Relaxed structures from a DFT study of these cases:
- (cyclopentadienyl)tris(dimethylamido)hafnium adsorbed on a full inhibitor layer of thiophene (bound by thiophene → C4H4S*; 2.5 per nm²) on bare Ru(0001)
- the reaction HfCp(NMe2)3 → C11H22HfN3* + H* (by C-H scission; HfCp(NMe2)3 = (cyclopentadienyl)tris(dimethylamido)hafnium) at a full inhibitor layer of thiophene (bound by thiophene → C4H4S*; 2.5 per nm²) on bare Ru(0001)
- the reaction HfCp(NMe2)3 → Hf(C5H5)(NMe2)2* + NMe2* (HfCp(NMe2)3 = (cyclopentadienyl)tris(dimethylamido)hafnium) at a full inhibitor layer of thiophene (bound by thiophene → C4H4S*; 2.5 per nm²) on bare Ru(0001)
- (cyclopentadienyl)tris(dimethylamido)hafnium adsorbed on a full inhibitor layer of thiophene (bound by thiophene → C4H4S*; 2.5 per nm²), less one molecule per cell, on bare Ru(0001)
- the reaction HfCp(NMe2)3 → C11H22HfN3* + H* (by C-H scission; HfCp(NMe2)3 = (cyclopentadienyl)tris(dimethylamido)hafnium) at a full inhibitor layer of thiophene (bound by thiophene → C4H4S*; 2.5 per nm²), less one molecule per cell, on bare Ru(0001)
- the reaction HfCp(NMe2)3 → Hf(C5H5)(NMe2)2* + NMe2* (HfCp(NMe2)3 = (cyclopentadienyl)tris(dimethylamido)hafnium) at a full inhibitor layer of thiophene (bound by thiophene → C4H4S*; 2.5 per nm²), less one molecule per cell, on bare Ru(0001)

They can include metastable forms and reference structures, such as a clean host or a free molecule. Learned potentials proposed many of the starting structures, and made any amorphous part.

A slab (C23H35HfN3Ru100S3), relaxed in r2SCAN+rVV10 with the first 50 atoms held:
165
Lattice="13.485 0 0 -6.7425 11.6784 0 0 0 27.5" pbc="T T F"
Ru 0 1.557 6
Ru 2.697 1.557 6
Ru 5.394 1.557 6
Ru 8.091 1.557 6
Ru 10.788 1.557 6
Ru -1.349 3.893 6
Ru 1.348 3.893 6
Ru 4.045 3.893 6
Ru 6.742 3.893 6
Ru 9.439 3.893 6
Ru -2.697 6.229 6
Ru 0 6.229 6
Ru 2.697 6.229 6
Ru 5.394 6.229 6
Ru 8.091 6.229 6
Ru -4.046 8.564 6
Ru -1.349 8.564 6
Ru 1.348 8.564 6
Ru 4.045 8.564 6
Ru 6.742 8.564 6
Ru -5.394 10.9 6
Ru -2.697 10.9 6
Ru 0 10.9 6
Ru 2.697 10.9 6
Ru 5.394 10.9 6
Ru 1.348 0.779 8.126
Ru 4.045 0.779 8.126
Ru 6.742 0.779 8.126
Ru 9.439 0.779 8.126
Ru 12.136 0.779 8.126
Ru 0 3.114 8.126
Ru 2.697 3.114 8.126
Ru 5.394 3.114 8.126
Ru 8.091 3.114 8.126
Ru 10.788 3.114 8.126
Ru -1.349 5.45 8.126
Ru 1.348 5.45 8.126
Ru 4.045 5.45 8.126
Ru 6.742 5.45 8.126
Ru 9.439 5.45 8.126
Ru -2.697 7.786 8.126
Ru 0 7.786 8.126
Ru 2.697 7.786 8.126
Ru 5.394 7.786 8.126
Ru 8.091 7.786 8.126
Ru -4.046 10.121 8.126
Ru -1.349 10.121 8.126
Ru 1.348 10.121 8.126
Ru 4.045 10.121 8.126
Ru 6.742 10.121 8.126
Ru 0.003 1.569 10.245
Ru 2.704 1.577 10.205
Ru 10.797 1.555 10.244
Ru -1.348 3.896 10.246
Ru 9.441 3.883 10.241
Ru -2.689 6.231 10.24
Ru 2.698 6.227 10.24
Ru 5.403 6.23 10.248
Ru 8.091 6.245 10.206
Ru -2.688 10.9 10.233
Ru -0.004 10.901 10.235
Ru 5.38 10.892 10.21
Ru 8.095 1.55 10.251
Ru 5.393 1.561 10.252
Ru 1.357 3.888 10.254
Ru 4.036 3.879 10.255
Ru 6.736 3.899 10.272
Ru -0.002 6.233 10.252
Ru -4.051 8.542 10.26
Ru -1.351 8.564 10.259
Ru 1.355 8.564 10.259
Ru 4.044 8.577 10.254
Ru 6.747 8.556 10.277
Ru -5.4 10.902 10.263
Ru 2.714 10.892 10.258
Ru 4.101 0.73 12.335
Ru 1.36 0.789 12.309
Ru 6.755 0.772 12.28
Ru 12.16 0.841 12.329
Ru -0.03 3.137 12.285
Ru 8.103 3.088 12.276
Ru 10.804 3.14 12.286
Ru -1.313 5.423 12.288
Ru 9.492 5.407 12.318
Ru 1.334 5.474 12.283
Ru 4.039 5.466 12.309
Ru 6.758 5.459 12.314
Ru 0.02 7.776 12.308
Ru 2.701 7.758 12.279
Ru 5.357 7.76 12.31
Ru -4.048 10.1 12.294
Ru -1.311 10.127 12.281
Ru 1.33 10.107 12.328
Ru 6.733 10.143 12.306
Ru 9.414 0.85 12.427
Ru 5.477 3.099 12.428
Ru -2.626 7.787 12.429
Ru 2.67 3.183 12.508
Ru 8.082 7.864 12.502
Ru 4.003 10.075 12.515
C 2.74 1.561 13.743
C 8.186 6.246 13.735
C 5.337 10.969 13.777
H 1.788 1.013 14.148
H 7.249 5.704 14.15
H 6.257 10.433 14.204
S 3.525 4.429 14.316
S -4.585 9.116 14.333
S 2.501 10.189 14.322
C 9.382 5.906 14.443
C 9.237 0.285 14.49
C 11.788 0.516 14.457
C 10.439 1.046 14.528
C 3.922 1.192 14.459
C 5.041 3.505 14.494
C -2.977 6.82 14.525
H 5.194 7.369 14.543
C -3.039 8.24 14.49
C 5.059 2.085 14.552
H -0.139 5.065 14.625
H 0.302 7.415 14.586
H 8.365 0.676 15.007
H 5.953 1.643 14.989
H 10.357 2.043 14.957
H 5.824 4.046 15.018
H -2.075 6.398 14.96
H -2.256 8.799 14.997
H 3.923 0.315 15.104
H 12.528 0.964 15.117
H 9.4 5.045 15.11
H 3.604 7.78 15.211
C 4.647 7.607 15.501
C 0.223 4.99 15.675
C 0.521 7.324 15.69
H 0.692 4.009 15.762
H 5.058 8.564 15.859
N 1.134 6.062 15.99
H 1.163 8.163 15.956
H 6.805 6.17 16.07
H -0.454 7.447 16.194
H -0.679 5.008 16.315
N 4.761 6.546 16.458
H 2.521 2.705 16.586
C 6.122 6.373 16.907
Hf 2.918 5.866 17.095
H 4.994 3.408 17.31
C 2.777 3.331 17.429
H 6.503 7.284 17.396
H 6.2 5.55 17.617
C 4.085 3.701 17.813
N 2.539 7.578 18.148
H 4.45 8.442 18.136
H 0.793 3.866 18.296
C 1.87 3.943 18.328
H 3.124 9.588 18.402
H 0.545 6.991 18.49
C 3.482 8.57 18.617
H 0.826 8.735 18.593
C 1.263 7.749 18.813
C 3.99 4.535 18.95
C 2.621 4.684 19.27
H 4.812 5.001 19.474
H 3.632 8.508 19.707
H 1.36 7.679 19.909
H 2.22 5.272 20.082

A slab (C23H35HfN3Ru100S3), relaxed in r2SCAN+rVV10 with the first 50 atoms held:
165
Lattice="13.485 0 0 -6.7425 11.6784 0 0 0 27.5" pbc="T T F"
Ru 0 1.557 6
Ru 2.697 1.557 6
Ru 5.394 1.557 6
Ru 8.091 1.557 6
Ru 10.788 1.557 6
Ru -1.349 3.893 6
Ru 1.348 3.893 6
Ru 4.045 3.893 6
Ru 6.742 3.893 6
Ru 9.439 3.893 6
Ru -2.697 6.229 6
Ru 0 6.229 6
Ru 2.697 6.229 6
Ru 5.394 6.229 6
Ru 8.091 6.229 6
Ru -4.046 8.564 6
Ru -1.349 8.564 6
Ru 1.348 8.564 6
Ru 4.045 8.564 6
Ru 6.742 8.564 6
Ru -5.394 10.9 6
Ru -2.697 10.9 6
Ru 0 10.9 6
Ru 2.697 10.9 6
Ru 5.394 10.9 6
Ru 1.348 0.779 8.126
Ru 4.045 0.779 8.126
Ru 6.742 0.779 8.126
Ru 9.439 0.779 8.126
Ru 12.136 0.779 8.126
Ru 0 3.114 8.126
Ru 2.697 3.114 8.126
Ru 5.394 3.114 8.126
Ru 8.091 3.114 8.126
Ru 10.788 3.114 8.126
Ru -1.349 5.45 8.126
Ru 1.348 5.45 8.126
Ru 4.045 5.45 8.126
Ru 6.742 5.45 8.126
Ru 9.439 5.45 8.126
Ru -2.697 7.786 8.126
Ru 0 7.786 8.126
Ru 2.697 7.786 8.126
Ru 5.394 7.786 8.126
Ru 8.091 7.786 8.126
Ru -4.046 10.121 8.126
Ru -1.349 10.121 8.126
Ru 1.348 10.121 8.126
Ru 4.045 10.121 8.126
Ru 6.742 10.121 8.126
Ru 0.002 1.568 10.245
Ru 2.703 1.577 10.204
Ru 10.797 1.554 10.245
Ru -1.348 3.896 10.245
Ru 9.441 3.884 10.241
Ru -2.691 6.23 10.24
Ru 2.697 6.225 10.247
Ru 5.403 6.233 10.248
Ru 8.091 6.245 10.207
Ru -2.688 10.899 10.232
Ru -0.003 10.902 10.235
Ru 5.38 10.891 10.211
Ru 8.095 1.549 10.252
Ru 5.393 1.561 10.252
Ru 1.357 3.886 10.257
Ru 4.036 3.881 10.254
Ru 6.736 3.9 10.273
Ru -0.002 6.234 10.253
Ru -4.051 8.543 10.257
Ru -1.351 8.564 10.255
Ru 1.355 8.563 10.258
Ru 4.047 8.576 10.255
Ru 6.745 8.555 10.276
Ru -5.399 10.901 10.263
Ru 2.714 10.892 10.257
Ru 4.101 0.73 12.335
Ru 1.36 0.788 12.309
Ru 6.753 0.773 12.281
Ru 12.158 0.84 12.332
Ru -0.033 3.137 12.284
Ru 8.103 3.088 12.275
Ru 10.806 3.141 12.287
Ru -1.315 5.425 12.285
Ru 9.492 5.407 12.322
Ru 1.321 5.472 12.298
Ru 4.042 5.47 12.312
Ru 6.759 5.461 12.316
Ru 0.015 7.781 12.296
Ru 2.702 7.76 12.285
Ru 5.357 7.759 12.311
Ru -4.047 10.1 12.294
Ru -1.311 10.126 12.28
Ru 1.328 10.103 12.33
Ru 6.734 10.142 12.307
Ru 9.414 0.849 12.422
Ru 5.479 3.098 12.424
Ru -2.62 7.786 12.425
Ru 2.674 3.18 12.502
Ru 8.083 7.864 12.506
Ru 4.003 10.071 12.518
C 2.741 1.563 13.741
C 8.19 6.247 13.74
C 5.339 10.966 13.778
H 1.785 1.02 14.147
H 7.25 5.713 14.157
H 6.26 10.43 14.204
S 3.527 4.423 14.309
S -4.573 9.11 14.335
S 2.5 10.188 14.326
C 9.386 5.902 14.446
C 9.24 0.285 14.487
C 11.791 0.512 14.459
C 10.443 1.042 14.531
C 3.921 1.19 14.46
C 5.041 3.499 14.496
C -2.969 6.812 14.528
C -3.029 8.231 14.49
C 5.057 2.08 14.561
H 0.409 5.218 14.579
H 5.137 7.343 14.653
H 0.596 7.563 14.9
H 8.365 0.681 14.996
H 5.95 1.638 14.999
H 10.361 2.041 14.958
H 5.826 4.04 15.015
H -2.063 6.388 14.956
H -2.243 8.789 14.993
H 3.919 0.31 15.1
H 12.531 0.962 15.117
H 9.4 5.041 15.112
H 3.58 7.777 15.368
C 4.632 7.605 15.621
C 0.497 5.073 15.685
H 0.931 4.084 15.827
H 5.062 8.565 15.949
C 0.67 7.394 15.999
H -0.541 5.063 16.064
H 6.753 6.029 16.075
N 1.282 6.115 16.282
H -0.359 7.447 16.394
H 1.246 8.217 16.421
H 2.63 2.785 16.644
N 4.775 6.563 16.603
C 6.16 6.344 16.946
H 6.632 7.267 17.319
H 5.103 3.456 17.391
Hf 3.008 5.906 17.423
C 2.889 3.342 17.533
H 6.26 5.581 17.717
C 4.199 3.693 17.93
H 4.568 8.478 18.401
H 0.911 3.773 18.465
C 1.987 3.86 18.494
N 2.687 7.569 18.551
H 3.235 9.596 18.748
H 0.711 6.963 18.946
C 3.633 8.589 18.949
C 4.111 4.425 19.136
H 0.986 8.704 19.086
C 1.436 7.716 19.268
C 2.742 4.528 19.486
H 4.935 4.852 19.689
H 3.858 8.543 20.026
H 2.347 5.039 20.351
H 1.569 7.617 20.357

A slab (C23H35HfN3Ru100S3), relaxed in r2SCAN+rVV10 with the first 50 atoms held:
165
Lattice="13.485 0 0 -6.7425 11.6784 0 0 0 27.5" pbc="T T F"
Ru 0 1.557 6
Ru 2.697 1.557 6
Ru 5.394 1.557 6
Ru 8.091 1.557 6
Ru 10.788 1.557 6
Ru -1.349 3.893 6
Ru 1.348 3.893 6
Ru 4.045 3.893 6
Ru 6.742 3.893 6
Ru 9.439 3.893 6
Ru -2.697 6.229 6
Ru 0 6.229 6
Ru 2.697 6.229 6
Ru 5.394 6.229 6
Ru 8.091 6.229 6
Ru -4.046 8.564 6
Ru -1.349 8.564 6
Ru 1.348 8.564 6
Ru 4.045 8.564 6
Ru 6.742 8.564 6
Ru -5.394 10.9 6
Ru -2.697 10.9 6
Ru 0 10.9 6
Ru 2.697 10.9 6
Ru 5.394 10.9 6
Ru 1.348 0.779 8.126
Ru 4.045 0.779 8.126
Ru 6.742 0.779 8.126
Ru 9.439 0.779 8.126
Ru 12.136 0.779 8.126
Ru 0 3.114 8.126
Ru 2.697 3.114 8.126
Ru 5.394 3.114 8.126
Ru 8.091 3.114 8.126
Ru 10.788 3.114 8.126
Ru -1.349 5.45 8.126
Ru 1.348 5.45 8.126
Ru 4.045 5.45 8.126
Ru 6.742 5.45 8.126
Ru 9.439 5.45 8.126
Ru -2.697 7.786 8.126
Ru 0 7.786 8.126
Ru 2.697 7.786 8.126
Ru 5.394 7.786 8.126
Ru 8.091 7.786 8.126
Ru -4.046 10.121 8.126
Ru -1.349 10.121 8.126
Ru 1.348 10.121 8.126
Ru 4.045 10.121 8.126
Ru 6.742 10.121 8.126
Ru 0.003 1.569 10.247
Ru 2.703 1.581 10.21
Ru 5.394 1.557 10.247
Ru 10.796 1.553 10.246
Ru -1.347 3.894 10.244
Ru 9.44 3.884 10.242
Ru -2.695 6.232 10.237
Ru 2.703 6.228 10.241
Ru 5.4 6.23 10.247
Ru 8.092 6.244 10.206
Ru 4.054 8.578 10.245
Ru -2.69 10.899 10.234
Ru -0.004 10.901 10.232
Ru 5.38 10.893 10.21
Ru 8.097 1.548 10.251
Ru 1.359 3.88 10.257
Ru 4.034 3.878 10.253
Ru 6.74 3.897 10.265
Ru -0.001 6.233 10.252
Ru -4.051 8.543 10.26
Ru -1.361 8.569 10.252
Ru 1.355 8.565 10.25
Ru 6.747 8.556 10.274
Ru -5.399 10.902 10.264
Ru 2.715 10.893 10.256
Ru 4.101 0.731 12.335
Ru 1.356 0.788 12.311
Ru 6.756 0.763 12.278
Ru 12.157 0.842 12.334
Ru -0.036 3.148 12.289
Ru 8.107 3.085 12.275
Ru 10.807 3.141 12.287
Ru -1.32 5.419 12.283
Ru 9.488 5.407 12.322
Ru 1.319 5.462 12.304
Ru 4.055 5.459 12.313
Ru 6.75 5.456 12.311
Ru -0.01 7.788 12.296
Ru 2.716 7.769 12.294
Ru 5.357 7.763 12.296
Ru -4.046 10.098 12.296
Ru -1.31 10.122 12.278
Ru 1.335 10.108 12.323
Ru 6.734 10.144 12.305
Ru 9.413 0.847 12.436
Ru 5.483 3.095 12.408
Ru -2.621 7.777 12.444
Ru 2.677 3.19 12.537
Ru 8.076 7.863 12.501
Ru 4.001 10.07 12.518
H 1.366 7.028 13.354
C 2.737 1.551 13.746
C 8.158 6.24 13.726
C 5.339 10.967 13.776
H 1.782 0.998 14.147
H 7.215 5.692 14.139
H 6.263 10.435 14.2
S -4.594 9.115 14.335
S 2.5 10.158 14.329
S 3.622 4.407 14.351
C 9.344 5.893 14.447
C 9.233 0.256 14.499
C 11.783 0.509 14.46
C 10.428 1.027 14.538
C 3.921 1.16 14.453
C 5.085 2.02 14.514
C 5.116 3.446 14.482
C -3.016 6.803 14.545
C -3.058 8.225 14.503
H 5.319 7.3 14.621
H 5.978 1.546 14.919
H 8.357 0.644 15.012
H 10.338 2.023 14.968
H 5.927 3.953 14.995
H -0.251 4.24 15.046
H -2.136 6.365 15.008
H -0.222 6.43 15.036
H -2.275 8.777 15.018
H 3.919 0.274 15.085
H 12.522 0.961 15.121
H 9.353 5.027 15.107
H 3.689 7.436 15.275
H 1.177 3.326 15.56
C 0.721 6.44 15.576
C 4.752 7.447 15.567
H 1.217 7.393 15.74
C 0.492 4.127 15.846
H 4.971 8.459 15.934
N 1.236 5.366 16.055
H 7.119 6.576 16.112
N 5.057 6.417 16.535
H 3.237 2.294 16.695
H -0.013 3.846 16.774
Hf 3.33 5.474 17.011
C 6.436 6.48 16.964
H 5.648 3.306 17.256
C 3.461 2.993 17.487
H 6.711 5.587 17.527
H 6.612 7.356 17.606
C 4.734 3.524 17.786
N 2.547 7.112 17.981
H 4.271 8.318 17.984
H 2.746 9.217 18.068
H 0.615 7.906 18.336
H 1.473 3.35 18.436
C 2.532 3.557 18.399
C 3.264 8.303 18.395
H 0.726 6.147 18.451
C 1.264 7.075 18.653
C 4.593 4.422 18.872
C 3.232 4.432 19.259
H 5.379 5.004 19.329
H 3.347 8.356 19.492
H 1.38 7.163 19.746
H 2.803 5.026 20.05

A slab (C23H35HfN3Ru100S3), relaxed in r2SCAN+rVV10 with the first 50 atoms held:
165
Lattice="13.485 0 0 -6.7425 11.6784 0 0 0 27.5" pbc="T T F"
Ru 0 1.557 6
Ru 2.697 1.557 6
Ru 5.394 1.557 6
Ru 8.091 1.557 6
Ru 10.788 1.557 6
Ru -1.349 3.893 6
Ru 1.348 3.893 6
Ru 4.045 3.893 6
Ru 6.742 3.893 6
Ru 9.439 3.893 6
Ru -2.697 6.229 6
Ru 0 6.229 6
Ru 2.697 6.229 6
Ru 5.394 6.229 6
Ru 8.091 6.229 6
Ru -4.046 8.564 6
Ru -1.349 8.564 6
Ru 1.348 8.564 6
Ru 4.045 8.564 6
Ru 6.742 8.564 6
Ru -5.394 10.9 6
Ru -2.697 10.9 6
Ru 0 10.9 6
Ru 2.697 10.9 6
Ru 5.394 10.9 6
Ru 1.348 0.779 8.126
Ru 4.045 0.779 8.126
Ru 6.742 0.779 8.126
Ru 9.439 0.779 8.126
Ru 12.136 0.779 8.126
Ru 0 3.114 8.126
Ru 2.697 3.114 8.126
Ru 5.394 3.114 8.126
Ru 8.091 3.114 8.126
Ru 10.788 3.114 8.126
Ru -1.349 5.45 8.126
Ru 1.348 5.45 8.126
Ru 4.045 5.45 8.126
Ru 6.742 5.45 8.126
Ru 9.439 5.45 8.126
Ru -2.697 7.786 8.126
Ru 0 7.786 8.126
Ru 2.697 7.786 8.126
Ru 5.394 7.786 8.126
Ru 8.091 7.786 8.126
Ru -4.046 10.121 8.126
Ru -1.349 10.121 8.126
Ru 1.348 10.121 8.126
Ru 4.045 10.121 8.126
Ru 6.742 10.121 8.126
Ru 0.002 1.568 10.246
Ru 2.703 1.58 10.207
Ru 5.395 1.558 10.245
Ru 10.797 1.553 10.245
Ru -1.347 3.894 10.245
Ru 9.441 3.884 10.242
Ru -2.696 6.233 10.239
Ru 2.702 6.226 10.241
Ru 8.093 6.244 10.208
Ru 4.051 8.578 10.247
Ru -2.688 10.898 10.229
Ru -0.005 10.901 10.231
Ru 5.379 10.893 10.21
Ru 8.097 1.549 10.251
Ru 1.359 3.882 10.258
Ru 4.034 3.879 10.254
Ru 6.741 3.898 10.268
Ru 0.001 6.234 10.255
Ru 5.401 6.227 10.25
Ru -4.052 8.541 10.259
Ru -1.36 8.569 10.251
Ru 1.354 8.563 10.252
Ru 6.747 8.556 10.275
Ru -5.401 10.902 10.261
Ru 2.715 10.893 10.256
Ru 4.104 0.728 12.325
Ru 1.358 0.788 12.306
Ru 6.757 0.766 12.277
Ru 12.157 0.841 12.335
Ru -0.036 3.145 12.29
Ru 8.109 3.088 12.276
Ru 10.808 3.142 12.288
Ru -1.32 5.421 12.282
Ru 9.49 5.409 12.324
Ru 1.316 5.46 12.319
Ru 4.055 5.454 12.313
Ru 6.756 5.459 12.317
Ru -0.009 7.789 12.299
Ru 2.707 7.768 12.295
Ru 5.356 7.761 12.297
Ru -4.051 10.101 12.288
Ru -1.31 10.121 12.276
Ru 1.332 10.111 12.321
Ru 6.73 10.144 12.302
Ru 9.414 0.849 12.431
Ru 5.487 3.093 12.408
Ru -2.622 7.782 12.445
Ru 2.681 3.182 12.533
Ru 8.076 7.863 12.501
Ru 3.995 10.071 12.517
H 1.35 7.023 13.367
C 2.754 1.54 13.736
C 8.181 6.249 13.739
C 5.331 10.962 13.775
H 1.802 0.976 14.134
H 7.248 5.699 14.157
H 6.252 10.426 14.199
S 3.616 4.387 14.342
S -4.619 9.14 14.328
S 2.488 10.172 14.327
C 3.937 1.154 14.449
C 9.232 0.269 14.496
C 11.781 0.506 14.46
C 10.431 1.031 14.543
C 5.094 2.02 14.529
C 5.119 3.443 14.487
C 9.38 5.927 14.453
C -3.07 8.277 14.497
C -2.997 6.859 14.554
H 5.097 7.301 14.578
H 5.987 1.551 14.94
H -0.496 5.322 14.922
H 8.355 0.664 15.001
H 10.347 2.028 14.972
H 0.045 3.244 14.995
H 5.927 3.962 14.993
H -2.105 6.46 15.026
H -2.292 8.849 14.996
H 3.94 0.257 15.066
H 12.525 0.951 15.119
H 9.406 5.063 15.115
H 3.448 7.423 15.204
C 0.401 5.615 15.467
C 4.504 7.462 15.509
H 0.644 6.668 15.567
H 1.538 2.681 15.77
H 4.706 8.487 15.848
C 0.688 3.35 15.881
N 1.144 4.729 16.026
H 6.874 6.691 16.064
N 4.825 6.469 16.507
H 0.118 3.06 16.768
H 3.539 2.16 16.856
C 6.202 6.613 16.929
Hf 3.186 5.337 16.964
H 5.773 3.53 17.367
H 6.525 5.771 17.538
H 6.341 7.535 17.514
C 3.646 2.936 17.599
H 1.939 8.994 17.647
H 3.596 8.374 17.692
N 2.103 6.89 17.769
C 4.829 3.654 17.874
H 0.056 7.37 18.03
C 2.592 8.222 18.079
H 0.46 5.671 18.305
C 0.826 6.691 18.428
H 1.613 3.071 18.509
C 2.633 3.42 18.467
C 4.545 4.589 18.9
H 2.618 8.39 19.167
C 3.189 4.436 19.274
H 5.234 5.302 19.325
H 0.9 6.895 19.508
H 2.669 5.011 20.023

A slab (C23H35HfN3Ru100S3), relaxed in r2SCAN+rVV10 with the first 50 atoms held:
165
Lattice="13.485 0 0 -6.7425 11.6784 0 0 0 27.5" pbc="T T F"
Ru 0 1.557 6
Ru 2.697 1.557 6
Ru 5.394 1.557 6
Ru 8.091 1.557 6
Ru 10.788 1.557 6
Ru -1.349 3.893 6
Ru 1.348 3.893 6
Ru 4.045 3.893 6
Ru 6.742 3.893 6
Ru 9.439 3.893 6
Ru -2.697 6.229 6
Ru 0 6.229 6
Ru 2.697 6.229 6
Ru 5.394 6.229 6
Ru 8.091 6.229 6
Ru -4.046 8.564 6
Ru -1.349 8.564 6
Ru 1.348 8.564 6
Ru 4.045 8.564 6
Ru 6.742 8.564 6
Ru -5.394 10.9 6
Ru -2.697 10.9 6
Ru 0 10.9 6
Ru 2.697 10.9 6
Ru 5.394 10.9 6
Ru 1.348 0.779 8.126
Ru 4.045 0.779 8.126
Ru 6.742 0.779 8.126
Ru 9.439 0.779 8.126
Ru 12.136 0.779 8.126
Ru 0 3.114 8.126
Ru 2.697 3.114 8.126
Ru 5.394 3.114 8.126
Ru 8.091 3.114 8.126
Ru 10.788 3.114 8.126
Ru -1.349 5.45 8.126
Ru 1.348 5.45 8.126
Ru 4.045 5.45 8.126
Ru 6.742 5.45 8.126
Ru 9.439 5.45 8.126
Ru -2.697 7.786 8.126
Ru 0 7.786 8.126
Ru 2.697 7.786 8.126
Ru 5.394 7.786 8.126
Ru 8.091 7.786 8.126
Ru -4.046 10.121 8.126
Ru -1.349 10.121 8.126
Ru 1.348 10.121 8.126
Ru 4.045 10.121 8.126
Ru 6.742 10.121 8.126
Ru 8.094 1.549 10.245
Ru 0.006 1.571 10.236
Ru 2.7 1.572 10.199
Ru 5.396 1.553 10.245
Ru 10.795 1.558 10.232
Ru -1.347 3.896 10.242
Ru 9.44 3.885 10.241
Ru -2.695 6.229 10.241
Ru -0.006 6.236 10.247
Ru 2.706 6.234 10.247
Ru 5.398 6.234 10.243
Ru 8.09 6.245 10.211
Ru -2.688 10.895 10.23
Ru 0.002 10.897 10.245
Ru 5.377 10.885 10.216
Ru 1.356 3.883 10.271
Ru 4.036 3.878 10.252
Ru 6.737 3.901 10.264
Ru -4.052 8.539 10.258
Ru -1.355 8.561 10.26
Ru 1.362 8.564 10.251
Ru 4.041 8.58 10.269
Ru 6.744 8.553 10.277
Ru -5.401 10.897 10.258
Ru 2.711 10.89 10.258
Ru 4.099 0.719 12.327
Ru 1.356 0.779 12.301
Ru 6.759 0.764 12.279
Ru 12.161 0.845 12.303
Ru -0.036 3.14 12.288
Ru 8.096 3.091 12.269
Ru 10.805 3.144 12.284
Ru -1.322 5.414 12.283
Ru 1.309 5.443 12.286
Ru 4.057 5.43 12.305
Ru 9.48 5.406 12.325
Ru 6.751 5.456 12.321
Ru -0.024 7.792 12.274
Ru 5.37 7.754 12.299
Ru -4.049 10.09 12.294
Ru -1.321 10.121 12.279
Ru 1.324 10.107 12.335
Ru 6.74 10.137 12.304
Ru 9.414 0.86 12.409
Ru 5.477 3.092 12.387
Ru 2.71 7.741 12.378
Ru -2.619 7.778 12.442
Ru 2.676 3.158 12.5
Ru 8.067 7.857 12.517
Ru 4.006 10.09 12.54
C 2.723 1.535 13.73
C 8.17 6.241 13.758
C 5.36 10.998 13.766
H 1.756 1.006 14.134
H 7.231 5.715 14.183
H 6.285 10.468 14.194
S 3.577 4.325 14.317
H 1.344 5.764 14.313
S -4.584 9.109 14.34
C 11.832 0.575 14.413
C 3.895 1.132 14.445
N 2.624 7.501 14.403
S 2.5 10.3 14.381
C 9.266 0.401 14.484
C 10.493 1.133 14.472
C 5.059 1.982 14.509
C 5.085 3.402 14.473
C 9.372 5.891 14.453
C -2.985 6.8 14.541
C -3.046 8.221 14.5
H 0.549 7.312 14.686
H 4.69 7.715 14.682
H 5.959 1.51 14.896
H 10.44 2.15 14.862
C 1.496 6.76 14.85
H 8.412 0.838 14.994
H 12.589 1.043 15.041
H 5.891 3.91 14.993
H -2.081 6.373 14.974
H -2.264 8.779 15.006
H 3.878 0.243 15.072
H 9.391 5.022 15.109
C 3.777 7.471 15.246
H -0.497 11.03 15.188
H -0.036 9.43 15.711
H 3.931 6.509 15.752
H 1.553 6.469 15.903
H 3.757 8.248 16.054
C -0.365 10.411 16.089
H 5.066 11.018 16.436
H -1.344 10.266 16.568
H 6.744 1.309 16.763
Hf 2.218 9.793 17.005
N 0.602 10.98 17.019
C 4.454 10.86 17.31
H 10.003 1.052 17.432
H -0.216 6.825 17.492
C 6.887 0.561 17.554
H -0.553 8.546 17.74
C 10.252 0.085 17.843
N 1.498 8.034 17.763
H 2.071 5.999 17.869
C 0.103 7.73 18.032
H 5.076 8.828 17.969
H 5.92 0.447 18.062
H 3.382 7.146 18.133
C 4.451 9.695 18.12
H 7.603 0.967 18.265
C 2.322 6.974 18.315
C 2.907 11.146 18.969
H -0.057 7.54 19.103
C 3.501 9.874 19.146
H 2.169 6.876 19.4
H 2.135 11.564 19.596
H 3.246 9.16 19.913
